Relaxed surfaces of Fe4B (P-421c)

Miller indices refer to the conventional cell with roughly a = 4.6 Å, c = 5.0 Å. A slab's termination, or an adsorbate's site, needn't be the most stable one. Unless it was free, the lattice is the bulk crystal's, which may come from another functional.

A (100) slab (12 B and 48 Fe atoms, net moment 125.7 μB), relaxed in r2SCAN:
60
Lattice="4.6559 0 0 0 9.9049 0 0 0 28.1076" pbc="T T F"
Fe 3.534 6.572 7.714
Fe 3.613 1.785 7.768
B 4.495 9.88 7.851
Fe 2.7 9.028 8.08
Fe 3.11 4.174 8.27
Fe 1.378 0.964 8.593
Fe 0.754 3.373 8.597
Fe 1.251 5.824 8.585
Fe 0.464 8.195 8.745
B 2.477 2.513 9.398
B 2.409 7.461 9.352
Fe 3.755 0.683 9.878
Fe 3.766 5.79 9.945
Fe 3.993 3.226 10.58
Fe 1.712 4.245 10.714
Fe 1.598 9.207 10.676
Fe 3.841 8.196 10.753
Fe 1.28 1.726 10.946
Fe 1.31 6.691 10.972
B 4.603 0.003 11.724
B 4.648 4.941 11.693
Fe 3.412 1.612 12.419
Fe 3.432 6.533 12.462
Fe 0.743 3.239 12.937
Fe 3.088 4.075 12.862
Fe 3.05 9.047 12.911
Fe 0.722 8.209 12.984
Fe 1.077 0.766 13.296
Fe 1.113 5.723 13.299
B 2.324 2.397 14.053
B 2.332 7.35 14.054
Fe 3.543 0.77 14.808
Fe 3.579 5.719 14.812
Fe 3.933 3.257 15.124
Fe 1.606 4.095 15.197
Fe 3.912 8.192 15.171
Fe 1.568 9.027 15.245
Fe 1.224 1.58 15.646
Fe 1.243 6.565 15.688
B 0.053 4.955 16.383
B 0.008 9.893 16.415
Fe 3.346 1.738 17.136
Fe 3.375 6.679 17.161
Fe 0.815 3.243 17.355
Fe 3.058 4.254 17.431
Fe 2.944 9.198 17.394
Fe 0.663 8.178 17.528
Fe 0.89 0.837 18.163
Fe 0.901 5.635 18.229
B 2.179 7.466 18.71
B 2.247 2.509 18.756
Fe 4.191 3.242 19.363
Fe 3.405 0.871 19.522
Fe 3.278 5.917 19.514
Fe 3.902 8.325 19.51
Fe 1.546 9.126 19.838
Fe 1.956 4.076 20.027
B 0.161 4.927 20.257
Fe 1.043 6.737 20.339
Fe 1.122 1.619 20.394

A (100) slab (6 B and 24 Fe atoms, net moment 63.1 μB), relaxed in r2SCAN with the first 10 atoms held:
30
Lattice="4.6559 0 0 0 4.9524 0 0 0 27.3686" pbc="T T F"
Fe 3.554 0.814 11.726
Fe 3.917 3.29 12.089
Fe 1.589 4.138 12.213
Fe 1.226 1.662 12.576
B 0 0 13.315
Fe 3.43 1.662 14.054
Fe 3.067 4.138 14.417
Fe 0.739 3.29 14.541
Fe 1.102 0.814 14.904
B 2.328 2.476 15.643
Fe 3.495 0.776 7.022
Fe 3.916 3.256 7.556
Fe 1.151 1.619 7.874
Fe 1.643 4.1 7.858
B 4.583 4.937 8.639
Fe 3.278 1.663 9.246
Fe 0.69 3.209 9.945
Fe 3.048 4.164 9.859
Fe 1.025 0.76 10.236
B 2.338 2.448 10.975
Fe 3.644 0.721 16.4
Fe 3.969 3.147 16.713
Fe 1.563 4.188 16.67
Fe 1.488 1.744 17.498
B 0.145 4.904 18.002
Fe 2.849 4.187 18.641
Fe 3.722 1.523 18.799
Fe 0.426 3.357 19.28
B 2.212 2.542 19.563
Fe 1.257 0.784 19.696

A (112) slab (12 B and 48 Fe atoms, net moment 127.1 μB), relaxed in r2SCAN with the first 20 atoms held:
60
Lattice="6.5844 0 0 0 8.239 0 0 0 24.8921" pbc="T T F"
Fe 1.389 3.109 11.028
Fe 5.195 7.228 11.028
Fe 2.948 1.213 11.392
Fe 5.195 2.558 11.442
Fe 3.636 5.333 11.392
Fe 1.389 6.678 11.442
Fe 0.344 0.803 11.701
Fe 6.24 4.922 11.701
B 3.292 3.323 11.885
B 3.292 7.442 11.885
Fe 4.682 0.478 13.007
Fe 1.903 4.597 13.007
Fe 0.344 2.702 13.371
Fe 4.682 4.047 13.421
Fe 6.24 6.821 13.371
Fe 1.903 8.166 13.421
Fe 2.948 2.291 13.68
Fe 3.636 6.411 13.68
B 0 0.692 13.864
B 0 4.811 13.864
Fe 1.275 0.123 7.158
Fe 5.31 4.242 7.158
Fe 3.815 2.334 7.518
Fe 2.769 6.454 7.518
Fe 1.48 3.703 7.582
Fe 5.105 7.823 7.582
Fe 6.292 1.882 7.806
Fe 0.293 6.001 7.806
B 3.216 0.364 7.894
B 3.369 4.483 7.894
Fe 1.917 1.664 9.024
Fe 4.668 5.783 9.024
Fe 6.234 3.787 9.353
Fe 0.351 7.906 9.353
Fe 4.681 1.064 9.469
Fe 1.903 5.183 9.469
Fe 3.667 3.453 9.716
Fe 2.917 7.573 9.716
B 0.028 1.801 9.931
B 6.556 5.92 9.931
Fe 5.28 2.021 15.043
Fe 1.304 6.14 15.043
Fe 3.499 0.066 15.328
Fe 3.085 4.186 15.328
Fe 1.373 1.431 15.399
Fe 5.212 5.551 15.399
Fe 0.503 3.802 15.652
Fe 6.081 7.921 15.652
B 3.368 2.15 15.832
B 3.216 6.27 15.832
Fe 4.903 3.548 17.032
Fe 1.681 7.668 17.032
Fe 4.417 1.025 17.334
Fe 2.168 5.144 17.334
Fe 0.087 1.707 17.436
Fe 2.302 2.735 17.441
Fe 6.497 5.826 17.436
Fe 4.282 6.854 17.441
B 0.485 3.801 17.731
B 6.099 7.921 17.731

A (101) slab (16 B and 64 Fe atoms, net moment 169.6 μB), relaxed in r2SCAN:
80
Lattice="4.6559 0 0 0 13.5946 0 0 0 27.747" pbc="T T F"
Fe 1.316 13.083 7.119
Fe 3.382 0.935 7.249
Fe 1.933 10.447 7.842
Fe 2.024 3.557 7.887
Fe 3.641 12.248 8.044
Fe 3.563 5.501 8.172
Fe 0.824 1.431 8.529
B 4.545 3.593 8.58
Fe 0.693 8.143 8.588
B 4.509 10.323 8.593
B 2.38 0.13 8.917
B 2.369 7.006 8.92
Fe 1.097 5.366 9.17
Fe 3.08 8.901 9.214
Fe 3.183 2.094 9.263
Fe 1.07 12.094 9.266
Fe 3.987 0.031 10.24
Fe 3.98 6.849 10.239
Fe 3.309 4.369 10.276
Fe 3.28 11.149 10.26
Fe 1.016 3.097 10.396
Fe 0.996 9.795 10.374
Fe 1.621 0.533 10.88
Fe 1.616 7.3 10.921
Fe 3.537 2.15 11.644
Fe 3.506 8.937 11.623
Fe 0.684 5.112 11.862
Fe 0.654 11.891 11.874
B 2.328 3.837 12.108
B 2.311 10.627 12.102
B 4.623 0.422 12.212
B 4.61 7.229 12.218
Fe 3.058 5.829 12.475
Fe 3.045 12.629 12.462
Fe 1.199 2.163 12.732
Fe 1.192 8.961 12.749
Fe 3.872 3.663 13.589
Fe 3.849 10.451 13.597
Fe 3.43 1.138 13.891
Fe 1.102 6.707 13.856
Fe 3.428 7.934 13.889
Fe 1.101 13.506 13.858
Fe 1.521 10.989 14.15
Fe 1.544 4.182 14.158
Fe 3.527 5.683 15.015
Fe 3.52 12.479 14.998
Fe 0.73 2.016 15.272
Fe 0.717 8.811 15.285
B 2.283 0.617 15.529
B 2.295 7.423 15.535
B 0 4.009 15.639
B 4.639 10.813 15.645
Fe 3.012 2.733 15.885
Fe 2.982 9.549 15.873
Fe 1.209 5.696 16.103
Fe 1.179 12.503 16.124
Fe 3.944 0.546 16.826
Fe 3.949 7.312 16.867
Fe 3.344 4.748 17.351
Fe 3.324 11.645 17.373
Fe 1.652 0.996 17.508
Fe 0.981 3.476 17.471
Fe 1.659 7.815 17.507
Fe 0.952 10.291 17.487
Fe 0.855 5.752 18.484
Fe 3.398 9.346 18.481
Fe 0.752 12.539 18.533
Fe 3.424 2.479 18.577
B 0.041 0.839 18.827
B 0.052 7.716 18.83
B 2.217 4.252 19.166
Fe 3.152 6.414 19.218
B 2.181 11.117 19.154
Fe 3.021 13.297 19.159
Fe 1.235 2.345 19.575
Fe 1.313 9.192 19.703
Fe 4.352 4.288 19.86
Fe 4.261 10.993 19.905
Fe 1.054 6.911 20.498
Fe 3.644 8.357 20.628

A (110) slab (8 B and 32 Fe atoms, net moment 84.4 μB), relaxed in r2SCAN with the first 16 atoms held:
40
Lattice="4.9524 0 0 0 6.5844 0 0 0 26.2637" pbc="T T F"
Fe 0.814 0.344 10.876
Fe 3.29 2.948 10.876
Fe 1.662 4.682 11.921
Fe 4.138 5.195 11.921
B 2.476 0 12.265
B 0 3.292 12.265
Fe 4.138 1.389 12.609
Fe 1.662 1.903 12.609
Fe 3.29 3.636 13.654
Fe 0.814 6.24 13.654
Fe 0.814 3.636 14.168
Fe 3.29 6.24 14.168
Fe 1.662 1.389 15.213
Fe 4.138 1.903 15.213
B 0 0 15.557
B 2.476 3.292 15.557
Fe 3.338 3.945 7.177
Fe 0.862 5.932 7.177
Fe 0.864 3.505 7.682
Fe 3.341 6.372 7.682
Fe 1.663 1.318 8.6
Fe 4.139 1.974 8.6
B 0.026 0.071 8.968
B 2.502 3.222 8.968
Fe 4.19 4.702 9.323
Fe 1.714 5.174 9.323
Fe 3.297 0.374 10.376
Fe 0.821 2.918 10.376
Fe 4.172 4.669 15.878
Fe 1.696 5.207 15.878
Fe 3.259 0.287 16.912
Fe 0.783 3.005 16.912
Fe 0.736 0.311 17.482
Fe 3.213 2.981 17.482
Fe 1.358 4.788 18.485
Fe 3.835 5.088 18.485
B 2.315 0.067 18.814
B 4.792 3.225 18.814
Fe 4.044 1.224 19.007
Fe 1.567 2.068 19.007

A (201) slab (10 B and 40 Fe atoms, net moment 105.5 μB), relaxed in r2SCAN:
50
Lattice="4.6559 0 0 0 10.9446 0 0 0 24.2656" pbc="T T F"
Fe 1.284 10.716 7.271
Fe 1.056 6.175 7.501
Fe 4.011 8.053 7.758
Fe 2.751 3.199 7.939
B 4.496 4.168 7.967
Fe 0.442 2.127 8.104
B 2.332 1.238 8.42
Fe 1.697 8.565 8.43
Fe 3.654 10.451 8.352
Fe 3.483 5.839 8.66
Fe 1.357 4.544 9.15
B 0.022 8.987 9.574
Fe 1.211 10.81 9.629
Fe 3.794 1.41 9.925
Fe 0.792 6.848 9.926
Fe 3.731 3.904 10.197
Fe 1.537 2.258 10.327
Fe 3.136 7.754 10.27
B 2.474 5.725 10.531
Fe 3.374 10.099 10.896
Fe 1.079 8.936 11.382
B 4.565 2.538 11.599
Fe 1.261 4.352 11.566
Fe 4.041 6.017 11.864
Fe 0.631 0.488 12.021
Fe 2.959 1.284 12.245
Fe 1.713 6.699 12.402
Fe 3.589 8.364 12.699
B 2.237 10.178 12.666
Fe 3.407 3.78 12.884
Fe 1.046 2.617 13.369
B 0.146 6.991 13.734
Fe 3.865 10.458 13.939
Fe 0.808 4.962 13.996
Fe 1.403 8.812 14.068
Fe 1.466 0.362 14.341
Fe 3.12 5.868 14.34
Fe 3.539 1.906 14.636
B 2.35 3.729 14.692
Fe 3.685 8.172 15.115
Fe 1.155 6.877 15.606
B 0.004 0.534 15.846
Fe 4.025 4.151 15.836
Fe 1.326 2.265 15.913
Fe 2.77 10.589 16.162
B 2.168 8.548 16.299
Fe 0.423 9.517 16.327
Fe 1.683 4.663 16.508
Fe 3.384 6.541 16.765
Fe 3.612 2 16.995

A (102) slab (10 B and 40 Fe atoms, net moment 105.4 μB), relaxed in r2SCAN with the first 17 atoms held:
50
Lattice="4.6559 0 0 0 10.5468 0 0 0 24.9282" pbc="T T F"
Fe 3.917 4.953 10.492
Fe 1.589 5.242 11.299
B 2.328 1.433 11.442
Fe 1.226 10.195 11.47
Fe 0.739 2.788 11.644
Fe 1.102 7.741 11.814
Fe 3.43 8.89 12.164
Fe 3.067 3.296 12.334
B 0 4.651 12.536
Fe 3.554 6.436 12.508
Fe 3.917 0.842 12.679
Fe 1.589 1.131 13.486
B 2.328 7.869 13.629
Fe 1.226 6.084 13.656
Fe 0.739 9.224 13.83
Fe 1.102 3.63 14
Fe 3.43 4.779 14.35
Fe 1.005 7.902 7.201
Fe 1.253 5.375 7.404
Fe 2.627 2.176 7.735
Fe 3.375 6.649 7.73
Fe 4.597 0.536 7.784
B 0.188 2.553 8.093
B 2.554 0.151 8.233
Fe 3.712 4.329 8.189
Fe 3.701 8.914 8.394
Fe 1.384 9.295 9.165
Fe 1.335 3.834 9.254
B 2.374 5.631 9.254
Fe 0.626 6.804 9.326
Fe 1.286 1.281 9.571
Fe 3.628 2.421 9.911
Fe 2.965 7.41 10.232
Fe 3.58 10.544 10.261
B 4.558 8.698 10.397
Fe 3.056 9.823 14.589
Fe 3.578 2.258 14.658
B 0.095 0.5 14.802
Fe 3.914 7.281 14.787
B 2.3 3.786 15.723
Fe 1.613 7.71 15.679
Fe 1.352 1.924 15.964
Fe 0.79 5.229 15.992
Fe 1.296 10.067 16.233
Fe 3.598 0.764 16.597
Fe 3.072 5.722 16.616
Fe 3.822 8.694 16.663
Fe 3.986 3.315 16.777
B 0.125 6.907 16.78
Fe 1.67 3.604 17.676

A (211) slab (12 B and 48 Fe atoms, net moment 128 μB), relaxed in r2SCAN with the first 22 atoms held:
60
Lattice="6.7973 0 0 -0.4192 8.2283 0 0 0 25.0543" pbc="T T F"
Fe 2.051 5.485 10.307
Fe 1.927 1.354 10.909
Fe 6.512 0.364 11.438
Fe 4.104 4.51 11.416
B 3.608 2.472 11.478
B 3.399 6.586 11.478
Fe -0.162 5.046 11.638
Fe 1.348 7.207 11.948
Fe 3.98 0.379 12.018
Fe 1.891 3.66 12.149
Fe 5.659 2.688 12.226
Fe 5.116 6.785 12.828
Fe 0.915 1.713 13.335
B 0.21 3.789 13.397
Fe 2.903 5.795 13.357
B 0 7.903 13.397
Fe 3.446 2.249 13.558
Fe 4.956 4.41 13.868
Fe 0.371 5.81 13.938
Fe 5.499 0.864 14.068
Fe 2.051 8.119 14.145
Fe 1.927 3.988 14.748
Fe 1.495 7.18 7.451
Fe 4.13 2.101 7.644
B 3.66 0.038 7.668
Fe 6.128 5.952 7.693
B 3.43 4.119 7.836
Fe 6.556 2.384 7.862
Fe 3.6 6.157 8.017
Fe 1.394 4.5 8.098
Fe 5.643 0.002 8.305
Fe 1.959 1.243 8.41
Fe 5.158 4.186 8.934
B 0.187 1.118 9.526
Fe 2.902 3.208 9.6
B 0.046 5.267 9.568
Fe 0.463 7.355 9.572
Fe 2.959 7.798 9.735
Fe 4.921 1.76 9.991
Fe 0.372 3.155 10.078
Fe 5.047 6.447 10.196
Fe 6.491 2.996 15.278
B 3.665 5.134 15.262
Fe 4.129 7.178 15.299
B 3.774 1.038 15.406
Fe -0.072 7.777 15.524
Fe 1.723 1.674 15.795
Fe 1.877 6.116 15.798
Fe 4.023 3.131 15.891
Fe 5.763 5.403 16.13
Fe 5.465 1.167 16.714
Fe 2.529 8.008 17.004
Fe 0.908 4.329 17.165
B 0.381 2.34 17.349
Fe 3.447 5.14 17.311
B 0.545 6.626 17.272
Fe 2.654 2.447 17.736
Fe 5.24 7.115 17.676
Fe 5.431 3.446 17.78
Fe 0.762 0.408 17.903

A (212) slab (14 B and 56 Fe atoms, net moment 148.1 μB), relaxed in r2SCAN with the first 27 atoms held:
70
Lattice="6.7973 0 0 -3.189 9.9103 0 0 0 24.9227" pbc="T T F"
Fe 2.101 3.152 10.515
Fe 0.581 0.364 10.721
B 3.818 4.51 10.659
Fe 2.137 5.75 10.846
Fe 3.656 7.857 10.887
Fe 1.124 8.423 11.018
Fe -0.929 3.899 11.142
Fe 5.166 1.544 11.478
B 0.419 2.322 11.456
Fe -0.076 6.248 11.851
Fe -1.088 8.688 12.108
B 3.818 0.135 12.253
Fe 4.189 5.899 12.315
Fe 2.137 1.376 12.439
Fe 3.656 3.482 12.481
Fe 1.124 4.048 12.612
Fe 2.68 9.435 12.736
B 4.028 7.858 13.049
Fe 1.977 7.08 13.072
Fe -0.076 1.874 13.445
Fe -1.088 4.313 13.702
B 0.629 5.671 13.846
Fe 4.189 1.525 13.909
Fe -1.053 6.912 14.033
Fe 0.467 9.018 14.075
Fe -2.065 9.584 14.205
Fe 2.68 5.06 14.33
Fe 2.932 9.179 7.158
Fe 5.517 1.755 7.449
B 0.252 3.207 7.59
Fe 0.015 6.685 7.768
Fe 0.415 9.175 7.813
Fe -1.39 4.431 7.858
Fe 4.399 7.197 7.935
Fe 2.226 2.884 8.003
B 3.542 1.244 8.216
Fe 1.289 0.596 8.25
Fe 3.138 5.058 8.691
Fe 2.124 7.381 8.855
Fe 0.708 4.759 9.01
B 3.872 8.864 9.046
Fe 5.324 0.168 9.248
Fe 0.007 2.337 9.409
Fe 4.283 2.824 9.38
Fe -0.933 8.309 9.613
Fe -1.638 5.909 9.831
B 0.423 6.68 9.877
Fe 3.065 0.707 10.222
Fe 2.03 2.6 14.616
B 4.024 3.516 14.68
Fe 3.542 7.482 15.085
Fe 2.419 9.887 15.226
Fe 1.079 6.983 15.45
B 0.534 1.238 15.455
Fe 0.648 4.426 15.58
Fe 5.614 2.582 15.703
Fe 2.679 0.671 15.96
Fe 4.85 5.344 15.96
Fe -0.98 8.042 16.175
B 0.806 9.019 16.243
Fe 3.15 3.372 16.623
Fe -2.662 9.487 16.901
Fe 2.67 5.723 16.968
B 4.172 7.248 17.088
Fe 0.986 2.227 17.151
Fe 5.006 0.842 17.266
Fe 2.231 8.085 17.351
Fe 0.188 6.001 17.451
B 1.344 4.216 17.578
Fe -0.817 3.813 17.665

A (210) slab (10 B and 40 Fe atoms, net moment 106.1 μB), relaxed in r2SCAN with the first 17 atoms held:
50
Lattice="4.9524 0 0 0 10.4108 0 0 0 24.1649" pbc="T T F"
B 0 8.329 10.193
Fe 1.662 9.756 10.306
Fe 0.814 4.439 10.361
Fe 4.138 10.243 10.468
Fe 3.29 4.277 10.848
B 2.476 1.041 11.234
Fe 3.29 8.216 11.62
Fe 4.138 2.25 12
Fe 0.814 8.054 12.107
Fe 1.662 2.737 12.163
B 0 4.164 12.275
Fe 0.814 0.275 12.444
Fe 1.662 5.591 12.388
Fe 4.138 6.078 12.55
Fe 3.29 0.113 12.931
B 2.476 7.288 13.316
Fe 3.29 4.052 13.702
B 2.341 9.163 7.333
Fe 2.809 6.876 7.605
Fe 3.857 0.23 7.82
Fe 1.384 0.47 7.968
Fe 0.697 5.755 7.965
B 4.871 2.047 8.09
Fe 1.592 3.341 8.229
Fe 0.704 8.394 8.232
Fe 4.112 3.94 8.535
B 2.458 5.17 8.969
Fe 3.307 8.611 8.973
Fe 3.231 1.872 9.46
Fe 4.139 6.417 9.825
Fe 0.804 1.782 10.009
Fe 1.65 6.871 10.078
Fe 4.112 8.455 13.933
Fe 0.815 3.984 14.22
Fe 1.733 9.059 14.292
B 0.064 10.323 14.446
Fe 1.72 1.499 14.479
Fe 0.822 6.592 14.539
Fe 4.19 1.89 14.627
Fe 3.273 6.294 14.901
B 2.475 3.274 15.45
Fe 3.341 10.207 15.739
Fe 0.114 8.3 16.141
Fe 4.082 4.327 16.158
Fe 1.532 5.168 16.344
Fe 0.846 0.23 16.436
B 4.67 6.304 16.407
Fe 2.593 7.965 16.438
Fe 0.841 2.663 16.541
Fe 3.298 1.92 16.902

A (111) slab (8 B and 32 Fe atoms, net moment 84.8 μB), relaxed in r2SCAN with the first 16 atoms held:
40
Lattice="6.5844 0 0 3.2922 5.9469 0 0 0 24.71" pbc="T T F"
Fe 1.389 1.673 10.385
B 3.292 2.541 10.549
Fe 3.636 0.388 10.786
Fe 6.24 0.104 11.213
Fe 4.682 4.116 11.183
Fe 8.487 3.735 11.756
B 6.584 4.603 11.92
Fe 6.24 2.45 12.157
Fe 1.903 0.232 12.553
Fe 3.636 2.166 12.584
Fe 7.974 5.797 13.127
B 6.584 0.719 13.291
Fe 3.636 4.512 13.527
Fe 1.389 2.294 13.924
Fe 6.24 4.228 13.955
Fe 5.195 1.912 14.498
Fe 8.582 3.819 7.21
Fe 3.576 5.648 7.228
Fe 4.797 3.467 7.836
B 6.665 4.361 7.825
Fe 7.056 2.181 8.089
Fe 4.612 0.03 8.436
Fe 3.024 1.927 8.534
Fe 5.271 5.653 8.869
B 6.573 0.472 9.177
Fe 2.91 4.248 9.401
Fe 5.226 2.016 9.839
Fe 6.895 3.959 9.866
B 3.256 2.784 14.683
Fe 3.112 0.645 14.908
Fe 0.563 0.39 15.299
Fe 8.452 4.444 15.372
Fe 4.491 3.825 15.972
B 6.439 4.839 15.969
Fe 6.701 2.862 16.241
Fe 2.371 2.221 16.563
Fe 4.983 1.075 16.745
B 7.123 1.175 17.29
Fe 3.117 5.119 17.372
Fe 5.481 5.893 17.352

A (221) slab (14 B and 56 Fe atoms, net moment 149.1 μB), relaxed in r2SCAN with the first 26 atoms held:
70
Lattice="6.5844 0 0 3.2922 10.4377 0 0 0 24.9469" pbc="T T F"
Fe 6.929 6.183 10.497
Fe 1.903 1.742 10.848
B 6.584 2.623 10.778
Fe 6.929 8.695 10.791
Fe 5.195 4.309 10.975
Fe 2.948 8.533 11.278
Fe 6.24 0.607 11.572
Fe 1.389 4.092 11.629
B 3.292 4.973 11.559
Fe 4.682 6.659 11.756
Fe 3.636 0.445 12.059
B 6.584 7.322 12.34
Fe 3.636 2.957 12.353
Fe 8.487 6.441 12.41
Fe 5.195 9.008 12.537
Fe 6.24 2.795 12.84
Fe 6.24 5.307 13.134
B 3.292 9.672 13.121
Fe 7.974 8.791 13.191
Fe 1.389 0.921 13.318
Fe 3.636 5.145 13.621
B 3.292 1.584 13.902
Fe 3.636 7.657 13.915
Fe 5.195 0.703 13.972
Fe 1.903 3.27 14.099
Fe 6.24 7.495 14.402
Fe 1.169 2.91 7.247
Fe 3.51 7.1 7.528
B 3.164 3.534 7.669
Fe 3.916 9.795 7.812
Fe 4.928 2.509 7.898
Fe 2.014 5.25 8.011
Fe 6.418 9.559 8.22
Fe 4.719 5.016 8.381
B 6.637 5.973 8.43
Fe 2.694 1.558 8.46
Fe 7.91 7.659 8.664
Fe 6.864 1.46 9.011
Fe 5.243 7.457 9.102
Fe 6.855 3.962 9.16
B 3.263 8.348 9.202
Fe 8.538 10.051 9.372
Fe 3.007 3.788 9.749
B 3.35 0.301 9.991
Fe 2.977 6.315 9.993
Fe 4.733 9.791 10.047
Fe 4.659 1.955 10.239
Fe 4.657 3.015 14.674
B 6.604 3.916 14.727
Fe 6.25 9.991 14.696
Fe 8.023 5.64 14.87
Fe 3.631 9.854 15.182
B 3.42 6.308 15.438
Fe 6.765 1.92 15.545
Fe 5.379 5.374 15.621
Fe 8.466 7.97 15.738
Fe 2.728 1.783 15.951
Fe 3.271 4.337 16.054
Fe 4.628 7.768 16.32
B 6.528 8.667 16.353
Fe 7.906 10.345 16.398
Fe 7.516 4.069 16.705
Fe 6.805 6.699 17.012
B 6.471 0.519 17.121
Fe 4.808 2.428 17.088
Fe 5.18 10.13 17.096
Fe 2.684 6.186 17.375
B 2.697 3.191 17.518
Fe 3.041 8.938 17.639
Fe 1.169 1.923 17.896
